Relaxed structures from a DFT study of these cases:
- tricarbonyl(trimethylenemethane)ruthenium adsorbed on a full inhibitor layer of butylamine (bound by BuNH2 → C4H11N*; 1.7 per nm²) on amorphous Si3N4 with 4.3 NH2 and 4.3 NH per nm²
- the reaction N-H* + Ru(tmm)(CO)3 → N-Ru(CO)3(tmm·H)* (Ru(tmm)(CO)3 = tricarbonyl(trimethylenemethane)ruthenium) at a full inhibitor layer of butylamine (bound by BuNH2 → C4H11N*; 1.7 per nm²) on amorphous Si3N4 with 4.3 NH2 and 4.3 NH per nm²
- the reaction Ru(tmm)(CO)3 → Ru(tmm)(CO)2* + CO (Ru(tmm)(CO)3 = tricarbonyl(trimethylenemethane)ruthenium) at a full inhibitor layer of butylamine (bound by BuNH2 → C4H11N*; 1.7 per nm²) on amorphous Si3N4 with 4.3 NH2 and 4.3 NH per nm²
- tricarbonyl(trimethylenemethane)ruthenium adsorbed on a full inhibitor layer of butylamine (bound by BuNH2 → C4H11N*; 1.7 per nm²), less one molecule per cell, on amorphous Si3N4 with 4.3 NH2 and 4.3 NH per nm²
- the reaction N-H* + Ru(tmm)(CO)3 → N-Ru(CO)3(tmm·H)* (Ru(tmm)(CO)3 = tricarbonyl(trimethylenemethane)ruthenium) at a full inhibitor layer of butylamine (bound by BuNH2 → C4H11N*; 1.7 per nm²), less one molecule per cell, on amorphous Si3N4 with 4.3 NH2 and 4.3 NH per nm²
- the reaction Ru(tmm)(CO)3 → Ru(tmm)(CO)2* + CO (Ru(tmm)(CO)3 = tricarbonyl(trimethylenemethane)ruthenium) at a full inhibitor layer of butylamine (bound by BuNH2 → C4H11N*; 1.7 per nm²), less one molecule per cell, on amorphous Si3N4 with 4.3 NH2 and 4.3 NH per nm²

They can include metastable forms and reference structures, such as a clean host or a free molecule. Learned potentials proposed many of the starting structures, and made any amorphous part.

A slab (C4H39N47Si31), relaxed in r2SCAN+rVV10 with the first 39 atoms held:
121
Lattice="10.7284 0 0 0.5929 10.8538 0 0 0 25" pbc="T T F"
H 2.188 4.547 6
H 5.754 2.33 6.18
H 10.494 4.261 6.169
H 3.997 7.335 6.398
H 6.981 8.052 6.418
H 3.483 2.948 6.589
H 6.258 10.457 6.727
H 5.228 4.859 6.786
Si 1.007 4.577 6.898
H 1.956 8.568 7.009
H 10.335 1.802 7.179
N 3.734 6.919 7.282
Si 5.192 1.868 7.478
N 3.711 2.662 7.536
N 8.811 6.255 7.483
H 2.967 10.382 7.474
N 5.474 0.144 7.553
H 8.732 0.884 7.606
H 11.187 8.916 7.608
N 0.959 6.191 7.706
Si 7.428 7.49 7.714
N 8.138 0.096 7.828
Si 4.791 5.75 7.882
Si 2.231 7.385 7.867
N 10.335 8.554 8.019
N 1.193 3.546 8.275
Si 10.277 6.88 8.401
N 3.258 10.443 8.433
Si 10.619 2.415 8.501
N 6.178 6.616 8.522
Si 6.697 0.455 8.707
N 6.376 2.136 8.839
Si 2.889 3.427 8.774
Si 9.291 9.658 8.783
Si 8.696 4.95 8.914
N 7.897 8.588 8.904
N 9.094 3.269 8.985
N 3.942 4.813 9.137
N 2.371 7.853 9.543
Si 2.2 0.78 9.611
N 0.482 1.084 9.58
Si 3.499 9.245 9.621
Si 7.536 2.998 9.781
N 9.815 5.95 9.782
N 7.287 4.712 9.927
N 3.055 2.233 10.012
N 5.025 8.665 10.028
Si 6.714 8.968 10.104
Si 6.472 6.217 10.232
N 7.019 10.666 10.292
N 9.587 10.431 10.399
Si 3.961 5.041 10.839
N 3.277 10.516 10.816
Si 10.521 0.108 10.961
Si 1.95 7.037 11.125
N 8.089 2.14 11.19
N 5.055 6.239 11.249
N 7.059 7.642 11.184
Si 7.731 0.407 11.256
N 2.338 5.305 11.297
Si 10.028 5.674 11.446
N 4.649 3.696 11.609
Si 4.735 7.899 11.614
Si 3.641 2.371 11.655
N 10.573 4.035 11.769
N 11.104 6.957 11.834
N 0.856 9.54 11.788
N 3.058 7.958 12.142
Si 9.53 2.672 12.154
N 10.524 1.248 12.296
Si 4.167 10.568 12.273
N 4.538 1.103 12.408
H 5.289 3.888 12.363
Si 1.481 4.213 12.397
N 8.637 5.83 12.419
N 2.217 2.628 12.618
H 6.158 9.472 12.601
Si 7.906 7.358 12.696
Si 10.561 8.407 12.683
N 5.178 9.217 12.677
N 7.267 0.229 12.92
Si 2.084 9.216 12.947
H 8.421 5.058 13.036
N 8.971 8.578 13.053
Si 1.258 1.327 13.269
H 8.215 10.147 13.269
N 2.855 10.707 13.406
Si 5.886 1.053 13.462
N 8.889 3.06 13.736
H 5.986 6.598 13.92
N 1.568 4.908 13.973
N 6.788 7.207 14.033
N 0.953 8.587 14.048
H 1.209 5.849 14.06
H 8.627 2.192 14.197
H 6.947 3.064 14.152
N 6.087 2.53 14.266
H 9.621 3.466 14.312
H 5.279 3.118 14.411
H 5.887 9.788 14.507
H 1.236 4.322 14.728
H 1.124 7.886 14.751
N 0.756 1.806 14.861
H 7.265 6.944 14.887
N 5.874 10.759 14.862
H 4.278 0.085 14.979
H 10.777 1.189 15.245
H 8.197 9.643 15.411
H 1.52 1.839 15.526
H 7.967 0.491 15.6
C 8.042 10.504 16.073
C 6.563 10.823 16.187
H 10.476 9.425 16.524
H 5.812 0.971 16.588
H 6.068 10.1 16.842
H 10.041 0.216 17.131
C 10.185 10.094 17.337
C 8.668 10.212 17.432
H 8.246 9.279 17.822
H 7.805 0.142 18.149
H 10.62 9.725 18.267

A slab (C11H45N47O3RuSi31), relaxed in r2SCAN+rVV10 with the first 39 atoms held:
138
Lattice="10.7284 0 0 0.5929 10.8538 0 0 0 27.5" pbc="T T F"
H 2.188 4.547 6
H 5.754 2.33 6.18
H 10.494 4.261 6.169
H 3.997 7.335 6.398
H 6.981 8.052 6.417
H 3.483 2.948 6.589
H 6.258 10.457 6.727
H 5.228 4.859 6.786
Si 1.007 4.577 6.898
H 1.956 8.568 7.009
H 10.335 1.802 7.178
N 3.734 6.919 7.282
Si 5.192 1.868 7.478
N 3.711 2.662 7.536
N 8.811 6.255 7.483
H 2.967 10.382 7.474
N 5.474 0.144 7.553
H 8.732 0.884 7.605
H 11.187 8.916 7.608
N 0.959 6.191 7.706
Si 7.428 7.49 7.714
N 8.138 0.096 7.828
Si 4.791 5.75 7.882
Si 2.231 7.385 7.867
N 10.335 8.554 8.019
N 1.193 3.546 8.275
Si 10.277 6.88 8.401
N 3.258 10.443 8.433
Si 10.619 2.415 8.501
N 6.178 6.616 8.522
Si 6.697 0.455 8.707
N 6.376 2.136 8.839
Si 2.889 3.427 8.774
Si 9.291 9.658 8.783
Si 8.696 4.95 8.914
N 7.897 8.588 8.904
N 9.094 3.269 8.985
N 3.942 4.813 9.137
N 2.371 7.853 9.543
Si 2.211 0.783 9.612
N 0.492 1.085 9.562
Si 3.503 9.247 9.621
Si 7.532 2.999 9.782
N 9.811 5.951 9.786
N 7.291 4.715 9.933
N 3.052 2.243 10.028
N 5.026 8.659 10.012
Si 6.709 8.975 10.099
Si 6.471 6.219 10.233
N 7.016 10.669 10.29
N 9.586 10.443 10.387
Si 3.974 5.026 10.843
N 3.304 10.522 10.811
Si 10.523 0.119 10.931
Si 1.964 7.04 11.119
N 8.084 2.143 11.183
N 5.055 6.236 11.243
N 7.038 7.652 11.188
Si 7.728 0.408 11.258
N 2.36 5.301 11.343
Si 10.016 5.695 11.455
N 4.662 3.686 11.619
Si 4.753 7.902 11.604
Si 3.643 2.37 11.679
N 0.891 9.546 11.726
N 10.56 4.055 11.805
N 0.388 6.962 11.816
Si 9.515 2.667 12.15
N 3.067 7.952 12.143
N 10.524 1.258 12.256
Si 4.176 10.575 12.28
N 4.541 1.106 12.432
H 5.258 3.887 12.408
Si 1.472 4.197 12.388
N 8.637 5.879 12.445
N 2.207 2.637 12.648
Si 10.581 8.44 12.619
Si 7.925 7.428 12.688
N 5.17 9.218 12.67
H 6.155 9.46 12.654
N 7.269 0.242 12.919
N 9.002 8.649 12.948
Si 2.092 9.233 12.921
H 8.409 5.103 13.056
Si 1.232 1.313 13.278
H 8.237 10.169 13.266
N 2.85 10.715 13.391
Si 5.887 1.037 13.499
N 8.85 3.042 13.716
H 1.328 5.993 13.829
H 4.256 6.082 13.794
N 1.396 4.99 14.008
N 0.934 8.621 13.998
H 8.491 2.181 14.121
H 6.907 3.094 14.142
H 6.049 6.915 14.147
N 6.892 7.463 14.077
N 6.095 2.505 14.303
H 9.568 3.357 14.361
H 0.503 4.761 14.436
H 5.273 3.019 14.582
H 5.414 4.914 14.614
H 5.984 9.752 14.561
C 4.55 5.559 14.698
N 0.58 1.687 14.829
H 1.029 8.001 14.783
H 7.4 7.387 14.947
N 5.931 10.728 14.893
H 4.338 0.041 15.048
H 10.467 1.146 14.996
H 2.977 7.632 15.097
H 8.339 9.732 15.45
H 8.009 0.602 15.628
H 1.197 1.539 15.614
C 3.13 3.001 15.784
Ru 2.773 4.812 15.779
C 9.704 6.209 15.802
O 3.438 1.887 15.932
C 4.303 6.191 15.963
C 3.181 7.059 15.991
C 8.131 10.588 16.102
C 6.637 10.828 16.213
O 9.348 7.03 16.487
H 5.833 0.963 16.617
H 10.628 9.67 16.61
H 2.859 7.486 16.934
H 6.179 10.081 16.868
H 5.251 4.588 17.084
C 1.436 4.662 17.098
C 4.451 5.32 17.095
H 10.074 0.476 17.205
C 10.278 10.329 17.408
C 8.756 10.348 17.472
H 8.386 9.397 17.867
O 0.701 4.57 17.982
H 4.17 5.69 18.074
H 7.833 0.269 18.173
H 10.714 9.992 18.349

A slab (C10H45N47O2RuSi31), relaxed in r2SCAN+rVV10 with the first 39 atoms held:
136
Lattice="10.7284 0 0 0.5929 10.8538 0 0 0 27.5" pbc="T T F"
H 2.188 4.547 6
H 5.754 2.33 6.18
H 10.494 4.261 6.169
H 3.997 7.335 6.398
H 6.981 8.052 6.417
H 3.483 2.948 6.589
H 6.258 10.457 6.727
H 5.228 4.859 6.786
Si 1.007 4.577 6.898
H 1.956 8.568 7.009
H 10.335 1.802 7.178
N 3.734 6.919 7.282
Si 5.192 1.868 7.478
N 3.711 2.662 7.536
N 8.811 6.255 7.483
H 2.967 10.382 7.474
N 5.474 0.144 7.553
H 8.732 0.884 7.605
H 11.187 8.916 7.608
N 0.959 6.191 7.706
Si 7.428 7.49 7.714
N 8.138 0.096 7.828
Si 4.791 5.75 7.882
Si 2.231 7.385 7.867
N 10.335 8.554 8.019
N 1.193 3.546 8.275
Si 10.277 6.88 8.401
N 3.258 10.443 8.433
Si 10.619 2.415 8.501
N 6.178 6.616 8.522
Si 6.697 0.455 8.707
N 6.376 2.136 8.839
Si 2.889 3.427 8.774
Si 9.291 9.658 8.783
Si 8.696 4.95 8.914
N 7.897 8.588 8.904
N 9.094 3.269 8.985
N 3.942 4.813 9.137
N 2.371 7.853 9.543
Si 2.213 0.784 9.612
N 0.494 1.086 9.56
Si 3.504 9.247 9.621
Si 7.532 2.999 9.782
N 9.81 5.952 9.786
N 7.292 4.716 9.935
N 3.052 2.244 10.029
N 5.026 8.659 10.012
Si 6.709 8.975 10.099
Si 6.469 6.218 10.233
N 7.017 10.668 10.291
N 9.587 10.447 10.384
Si 3.974 5.025 10.844
N 3.308 10.523 10.811
Si 10.525 0.12 10.927
Si 1.967 7.042 11.12
N 8.084 2.143 11.182
N 5.052 6.235 11.242
N 7.029 7.651 11.192
Si 7.728 0.407 11.26
N 2.361 5.302 11.346
Si 10.017 5.697 11.454
N 4.664 3.686 11.618
Si 4.758 7.902 11.604
Si 3.643 2.371 11.68
N 0.897 9.547 11.715
N 10.559 4.054 11.799
N 0.391 6.963 11.813
Si 9.515 2.665 12.145
N 3.07 7.954 12.143
N 10.527 1.258 12.253
Si 4.177 10.573 12.282
N 4.539 1.106 12.433
H 5.254 3.888 12.412
Si 1.47 4.197 12.385
N 8.649 5.886 12.456
Si 10.581 8.446 12.606
N 2.208 2.641 12.65
Si 7.928 7.434 12.687
N 5.174 9.217 12.673
H 6.158 9.463 12.656
N 7.267 0.249 12.922
N 9 8.664 12.915
Si 2.091 9.234 12.918
H 8.398 5.101 13.045
Si 1.233 1.314 13.275
H 8.233 10.176 13.266
N 2.849 10.715 13.39
Si 5.883 1.041 13.502
N 8.848 3.029 13.713
H 1.242 5.982 13.84
H 4.278 6.07 13.787
N 1.37 4.983 14.011
N 0.926 8.628 13.989
H 8.464 2.163 14.085
N 6.917 7.471 14.098
H 6.898 3.099 14.161
H 6.069 6.929 14.162
N 6.085 2.509 14.307
H 9.579 3.287 14.369
H 0.499 4.682 14.438
H 5.262 3.018 14.593
H 5.422 4.911 14.639
H 5.974 9.758 14.566
C 4.559 5.561 14.703
N 0.579 1.694 14.826
H 1.007 8.01 14.778
H 7.461 7.305 14.937
N 5.923 10.734 14.896
H 10.48 1.136 15
H 2.991 7.644 15.043
H 4.331 0.051 15.052
H 8.319 9.733 15.427
H 8.011 0.596 15.646
H 1.204 1.563 15.609
C 3.118 3.031 15.814
Ru 2.766 4.844 15.778
O 3.43 1.919 15.969
C 4.302 6.215 15.954
C 3.183 7.089 15.952
C 8.122 10.577 16.099
C 6.631 10.829 16.215
H 5.835 0.965 16.622
H 10.603 9.589 16.587
H 2.852 7.535 16.882
H 6.169 10.084 16.869
H 5.226 4.629 17.117
C 1.391 4.752 17.066
C 4.43 5.366 17.104
H 10.083 0.388 17.195
C 10.268 10.248 17.392
C 8.747 10.296 17.462
H 8.359 9.343 17.837
O 0.605 4.709 17.907
H 4.141 5.756 18.072
H 7.84 0.207 18.181
H 10.701 9.896 18.329

A slab (C4H39N47Si31), relaxed in r2SCAN+rVV10 with the first 39 atoms held:
121
Lattice="10.7284 0 0 0.5929 10.8538 0 0 0 25" pbc="T T F"
H 2.188 4.547 6
H 5.754 2.33 6.18
H 10.494 4.261 6.169
H 3.997 7.335 6.398
H 6.981 8.052 6.418
H 3.483 2.948 6.589
H 6.258 10.457 6.727
H 5.228 4.859 6.786
Si 1.007 4.577 6.898
H 1.956 8.568 7.009
H 10.335 1.802 7.179
N 3.734 6.919 7.282
Si 5.192 1.868 7.478
N 3.711 2.662 7.536
N 8.811 6.255 7.483
H 2.967 10.382 7.474
N 5.474 0.144 7.553
H 8.732 0.884 7.606
H 11.187 8.916 7.608
N 0.959 6.191 7.706
Si 7.428 7.49 7.714
N 8.138 0.096 7.828
Si 4.791 5.75 7.882
Si 2.231 7.385 7.867
N 10.335 8.554 8.019
N 1.193 3.546 8.275
Si 10.277 6.88 8.401
N 3.258 10.443 8.433
Si 10.619 2.415 8.501
N 6.178 6.616 8.522
Si 6.697 0.455 8.707
N 6.376 2.136 8.839
Si 2.889 3.427 8.774
Si 9.291 9.658 8.783
Si 8.696 4.95 8.914
N 7.897 8.588 8.904
N 9.094 3.269 8.985
N 3.942 4.813 9.137
N 2.371 7.853 9.543
Si 2.205 0.781 9.613
N 0.486 1.085 9.579
Si 3.498 9.245 9.627
Si 7.536 2.998 9.783
N 9.814 5.952 9.783
N 7.292 4.715 9.94
N 3.055 2.235 10.013
N 5.027 8.683 10.047
Si 6.716 8.968 10.104
Si 6.456 6.215 10.228
N 7.022 10.666 10.292
N 9.589 10.436 10.395
Si 3.95 5.039 10.836
N 3.286 10.519 10.82
Si 10.524 0.11 10.954
Si 1.957 7.043 11.129
N 8.092 2.139 11.187
N 5.034 6.241 11.216
N 7.03 7.641 11.19
Si 7.734 0.407 11.256
N 2.332 5.308 11.302
Si 10.037 5.677 11.448
N 4.646 3.699 11.607
Si 4.758 7.891 11.624
Si 3.636 2.377 11.655
N 10.573 4.03 11.747
N 11.107 6.965 11.829
N 0.862 9.539 11.768
Si 9.535 2.669 12.149
N 3.07 7.965 12.149
N 10.524 1.243 12.297
Si 4.169 10.567 12.285
N 4.536 1.108 12.404
H 5.26 3.92 12.376
Si 1.472 4.214 12.396
N 8.684 5.846 12.467
N 2.214 2.632 12.623
H 6.168 9.502 12.6
Si 7.895 7.346 12.695
Si 10.547 8.418 12.662
N 5.198 9.213 12.723
N 7.259 0.245 12.922
H 8.29 5.014 12.883
Si 2.079 9.218 12.94
N 8.95 8.592 12.997
Si 1.255 1.329 13.272
H 8.19 10.156 13.266
Si 5.896 1.114 13.441
N 2.851 10.706 13.408
N 8.898 3.073 13.725
N 6.734 6.978 13.939
N 1.524 4.914 13.97
H 1.165 5.856 14.046
N 0.93 8.607 14.033
H 7.002 3.119 14.061
H 8.688 2.224 14.241
N 6.129 2.606 14.198
H 5.967 7.596 14.154
H 9.587 3.582 14.268
H 5.341 3.211 14.378
H 5.683 9.968 14.528
H 1.177 4.331 14.72
H 7.117 6.582 14.786
H 1.072 7.933 14.767
N 5.246 0.069 14.892
N 0.756 1.816 14.861
H 4.295 0.403 15.07
H 0.069 1.2 15.28
H 8.605 10.785 15.346
H 1.523 1.914 15.514
H 7.821 9.238 15.487
C 7.956 10.197 16.001
C 6.026 0.037 16.169
H 6.15 1.072 16.491
H 10.634 9.71 16.478
H 9.756 8.218 16.714
H 6.012 10.363 16.91
C 9.953 9.196 17.159
C 8.655 9.972 17.335
H 8.264 0.084 17.812
H 7.987 9.429 18.013
H 10.461 9.043 18.113

A slab (C4H39N47Si31), relaxed in r2SCAN+rVV10 with the first 39 atoms held:
121
Lattice="10.7284 0 0 0.5929 10.8538 0 0 0 25" pbc="T T F"
H 2.188 4.547 6
H 5.754 2.33 6.18
H 10.494 4.261 6.169
H 3.997 7.335 6.398
H 6.981 8.052 6.418
H 3.483 2.948 6.589
H 6.258 10.457 6.727
H 5.228 4.859 6.786
Si 1.007 4.577 6.898
H 1.956 8.568 7.009
H 10.335 1.802 7.179
N 3.734 6.919 7.282
Si 5.192 1.868 7.478
N 3.711 2.662 7.536
N 8.811 6.255 7.483
H 2.967 10.382 7.474
N 5.474 0.144 7.553
H 8.732 0.884 7.606
H 11.187 8.916 7.608
N 0.959 6.191 7.706
Si 7.428 7.49 7.714
N 8.138 0.096 7.828
Si 4.791 5.75 7.882
Si 2.231 7.385 7.867
N 10.335 8.554 8.019
N 1.193 3.546 8.275
Si 10.277 6.88 8.401
N 3.258 10.443 8.433
Si 10.619 2.415 8.501
N 6.178 6.616 8.522
Si 6.697 0.455 8.707
N 6.376 2.136 8.839
Si 2.889 3.427 8.774
Si 9.291 9.658 8.783
Si 8.696 4.95 8.914
N 7.897 8.588 8.904
N 9.094 3.269 8.985
N 3.942 4.813 9.137
N 2.371 7.853 9.543
Si 2.202 0.779 9.613
N 0.484 1.083 9.58
Si 3.499 9.245 9.628
Si 7.536 2.998 9.783
N 9.816 5.949 9.781
N 7.291 4.715 9.938
N 3.053 2.233 10.01
N 5.028 8.685 10.055
Si 6.718 8.967 10.107
Si 6.458 6.215 10.228
N 7.025 10.666 10.295
N 9.589 10.434 10.398
Si 3.952 5.041 10.836
N 3.281 10.517 10.822
Si 10.524 0.108 10.958
Si 1.956 7.042 11.129
N 8.094 2.139 11.188
N 5.035 6.245 11.216
N 7.043 7.637 11.185
Si 7.737 0.408 11.259
N 2.334 5.309 11.303
Si 10.04 5.67 11.444
Si 3.637 2.377 11.648
N 4.648 3.698 11.6
Si 4.751 7.891 11.63
N 10.578 4.025 11.744
N 11.105 6.961 11.829
N 0.855 9.536 11.777
Si 9.539 2.667 12.149
N 3.065 7.965 12.151
N 10.527 1.242 12.299
Si 4.165 10.564 12.288
N 4.533 1.104 12.395
H 5.279 3.912 12.356
Si 1.475 4.212 12.395
N 8.685 5.833 12.457
N 2.219 2.632 12.618
H 6.165 9.495 12.62
Si 7.894 7.33 12.691
Si 10.544 8.409 12.666
N 5.193 9.21 12.734
N 7.265 0.255 12.931
H 8.304 5.005 12.894
Si 2.074 9.216 12.946
N 8.946 8.577 13.016
Si 1.261 1.332 13.273
H 8.188 10.169 13.277
Si 5.893 1.125 13.427
N 2.848 10.705 13.409
N 8.903 3.067 13.728
N 6.725 6.936 13.92
H 7.007 3.127 14.04
N 1.521 4.905 13.973
N 0.928 8.597 14.038
H 1.141 5.838 14.056
H 5.985 7.582 14.148
H 8.701 2.211 14.237
N 6.124 2.629 14.159
H 5.341 3.245 14.321
H 9.597 3.569 14.271
H 5.609 10.019 14.564
H 1.178 4.308 14.714
H 7.133 6.578 14.774
H 1.081 7.909 14.759
N 5.267 0.108 14.905
N 0.775 1.836 14.858
H 7.933 9.324 15.122
H 4.373 0.521 15.17
H 0.096 1.227 15.298
H 1.549 1.951 15.502
H 10.204 10.174 15.606
H 6.87 0.896 15.995
C 6.201 0.041 16.08
C 7.549 9.579 16.116
H 6.855 8.78 16.398
H 8.963 0.702 16.524
C 9.865 10.509 16.591
H 5.614 0.175 16.991
C 8.73 9.617 17.084
H 9.107 8.597 17.197
H 10.72 10.468 17.27
H 8.396 9.935 18.079

A slab (C11H45N47O3RuSi31), relaxed in r2SCAN+rVV10 with the first 39 atoms held:
138
Lattice="10.7284 0 0 0.5929 10.8538 0 0 0 27.5" pbc="T T F"
H 2.188 4.547 6
H 5.754 2.33 6.18
H 10.494 4.261 6.169
H 3.997 7.335 6.398
H 6.981 8.052 6.417
H 3.483 2.948 6.589
H 6.258 10.457 6.727
H 5.228 4.859 6.786
Si 1.007 4.577 6.898
H 1.956 8.568 7.009
H 10.335 1.802 7.178
N 3.734 6.919 7.282
Si 5.192 1.868 7.478
N 3.711 2.662 7.536
N 8.811 6.255 7.483
H 2.967 10.382 7.474
N 5.474 0.144 7.553
H 8.732 0.884 7.605
H 11.187 8.916 7.608
N 0.959 6.191 7.706
Si 7.428 7.49 7.714
N 8.138 0.096 7.828
Si 4.791 5.75 7.882
Si 2.231 7.385 7.867
N 10.335 8.554 8.019
N 1.193 3.546 8.275
Si 10.277 6.88 8.401
N 3.258 10.443 8.433
Si 10.619 2.415 8.501
N 6.178 6.616 8.522
Si 6.697 0.455 8.707
N 6.376 2.136 8.839
Si 2.889 3.427 8.774
Si 9.291 9.658 8.783
Si 8.696 4.95 8.914
N 7.897 8.588 8.904
N 9.094 3.269 8.985
N 3.942 4.813 9.137
N 2.371 7.853 9.543
Si 2.209 0.783 9.614
N 0.488 1.072 9.553
Si 3.502 9.247 9.629
Si 7.538 2.996 9.782
N 9.809 5.955 9.771
N 7.295 4.714 9.946
N 3.035 2.246 10.035
N 5.033 8.681 10.039
Si 6.719 8.972 10.102
Si 6.459 6.215 10.225
N 7.029 10.668 10.291
N 9.599 10.428 10.39
Si 3.956 5.031 10.85
N 3.295 10.523 10.826
Si 10.538 0.109 10.935
Si 1.975 7.028 11.132
N 8.103 2.137 11.186
N 5.042 6.24 11.217
N 7.034 7.644 11.191
Si 7.748 0.402 11.25
N 2.355 5.3 11.376
Si 10.048 5.671 11.421
N 4.646 3.693 11.621
Si 4.774 7.896 11.618
Si 3.618 2.388 11.686
N 10.585 4.031 11.695
N 0.384 6.961 11.798
N 0.868 9.551 11.781
Si 9.565 2.661 12.119
N 3.084 7.965 12.135
N 10.564 1.256 12.246
H 5.35 3.864 12.321
Si 4.177 10.57 12.298
N 4.531 1.119 12.43
Si 1.43 4.219 12.475
N 8.707 5.842 12.458
Si 10.572 8.406 12.644
H 6.176 9.512 12.6
N 2.211 2.656 12.693
Si 7.919 7.345 12.683
N 5.207 9.218 12.716
H 8.254 5.01 12.807
N 7.271 0.222 12.903
Si 2.092 9.203 12.931
N 8.982 8.576 13.006
Si 1.246 1.298 13.3
H 8.203 10.141 13.258
Si 5.928 1.121 13.426
N 2.851 10.69 13.419
N 9.046 3.049 13.744
N 6.77 6.98 13.935
H 7.213 3.026 14.002
H 0.466 5.623 13.956
N 0.979 8.508 14.024
N 6.273 2.625 14.093
H 9.759 3.664 14.138
N 1.06 4.805 14.066
H 6.007 7.614 14.113
H 9.031 2.207 14.315
H 5.563 3.295 14.335
H 1.226 7.639 14.478
H 5.871 9.961 14.609
H 7.179 6.693 14.814
N 5.32 0.09 14.906
N 0.7 1.518 14.921
H 4.339 0.346 15.042
O 4.042 7.142 15.013
H 0.564 2.468 15.236
C 3.359 6.247 15.197
H 9.802 6.833 15.175
H 8.018 0.074 15.306
H 9.23 5.148 15.27
C 3.011 3.309 15.53
H 1.212 0.988 15.61
O 3.669 2.37 15.597
C 9.617 5.988 15.841
Ru 2.13 4.961 15.893
H 7.962 9.411 15.872
C 8.039 10.477 16.121
C 6.063 0.236 16.194
H 6.117 1.305 16.404
H 8.831 6.305 16.538
H 0.867 7.617 16.504
H 10.692 10.095 16.521
C 10.791 5.641 16.701
H 10.334 3.551 16.772
C 1.001 6.653 16.981
H 6.063 10.61 16.978
C 0.293 4.313 17.126
H 9.89 8.8 17.401
C 10.105 9.871 17.415
C 8.806 10.663 17.424
C 3.105 4.957 17.517
H 8.42 0.875 17.566
H 1.513 6.684 17.934
H 0.729 4.115 18.097
H 10.713 10.078 18.299
H 8.185 10.353 18.274
O 3.745 4.942 18.469

A slab (C4H39N47Si31), relaxed in r2SCAN+rVV10 with the first 39 atoms held:
121
Lattice="10.7284 0 0 0.5929 10.8538 0 0 0 25" pbc="T T F"
H 2.188 4.547 6
H 5.754 2.33 6.18
H 10.494 4.261 6.169
H 3.997 7.335 6.398
H 6.981 8.052 6.418
H 3.483 2.948 6.589
H 6.258 10.457 6.727
H 5.228 4.859 6.786
Si 1.007 4.577 6.898
H 1.956 8.568 7.009
H 10.335 1.802 7.179
N 3.734 6.919 7.282
Si 5.192 1.868 7.478
N 3.711 2.662 7.536
N 8.811 6.255 7.483
H 2.967 10.382 7.474
N 5.474 0.144 7.553
H 8.732 0.884 7.606
H 11.187 8.916 7.608
N 0.959 6.191 7.706
Si 7.428 7.49 7.714
N 8.138 0.096 7.828
Si 4.791 5.75 7.882
Si 2.231 7.385 7.867
N 10.335 8.554 8.019
N 1.193 3.546 8.275
Si 10.277 6.88 8.401
N 3.258 10.443 8.433
Si 10.619 2.415 8.501
N 6.178 6.616 8.522
Si 6.697 0.455 8.707
N 6.376 2.136 8.839
Si 2.889 3.427 8.774
Si 9.291 9.658 8.783
Si 8.696 4.95 8.914
N 7.897 8.588 8.904
N 9.094 3.269 8.985
N 3.942 4.813 9.137
N 2.371 7.853 9.543
Si 2.2 0.78 9.612
N 0.482 1.084 9.58
Si 3.5 9.245 9.623
Si 7.539 2.994 9.785
N 9.811 5.956 9.777
N 7.288 4.712 9.933
N 3.055 2.232 10.011
N 5.025 8.666 10.033
Si 6.714 8.969 10.105
Si 6.47 6.218 10.231
N 7.02 10.666 10.29
N 9.59 10.434 10.401
Si 3.965 5.038 10.841
N 3.282 10.516 10.817
Si 10.527 0.108 10.967
Si 1.952 7.033 11.127
N 8.095 2.137 11.198
N 7.055 7.641 11.184
Si 7.732 0.401 11.259
N 2.343 5.298 11.311
N 5.055 6.239 11.25
Si 10.023 5.673 11.434
N 4.652 3.694 11.608
Si 4.741 7.901 11.62
Si 3.641 2.374 11.653
N 10.559 4.03 11.727
N 11.104 6.945 11.836
N 0.855 9.527 11.778
N 3.06 7.95 12.146
Si 9.544 2.655 12.159
N 10.55 1.247 12.305
H 5.367 3.847 12.3
Si 4.165 10.568 12.282
N 4.533 1.108 12.412
Si 1.444 4.193 12.37
N 8.645 5.827 12.42
N 2.218 2.646 12.613
H 6.158 9.469 12.642
Si 7.903 7.349 12.694
Si 10.556 8.402 12.679
N 5.175 9.218 12.692
N 7.258 0.215 12.917
Si 2.08 9.21 12.942
H 8.364 5.031 12.974
N 8.966 8.567 13.046
Si 1.29 1.329 13.311
H 8.199 10.132 13.267
N 2.848 10.693 13.404
Si 5.894 1.072 13.451
N 8.966 3.082 13.757
H 5.977 6.56 13.874
N 1.271 4.789 14.001
H 0.939 5.746 14.046
N 6.774 7.168 14.014
N 0.947 8.585 14.041
H 7.059 3.043 14.083
N 6.163 2.565 14.192
H 9.633 3.693 14.22
H 8.856 2.256 14.337
H 5.391 3.183 14.39
H 2.117 4.718 14.554
H 5.764 9.886 14.561
H 1.098 7.903 14.766
N 5.249 0.009 14.892
H 7.234 6.9 14.876
H 4.272 0.285 15.041
N 1.011 1.744 14.951
H 0.739 2.698 15.146
H 7.981 0.013 15.353
H 0.515 1.085 15.533
H 7.88 9.292 15.616
C 7.968 10.291 16.058
C 5.998 0.059 16.188
H 6.059 1.107 16.482
H 10.639 9.907 16.472
H 5.997 10.374 16.93
H 9.853 8.431 16.98
C 10.021 9.474 17.261
C 8.695 10.212 17.394
H 8.273 0.372 17.776
H 8.062 9.709 18.134
H 10.585 9.488 18.195
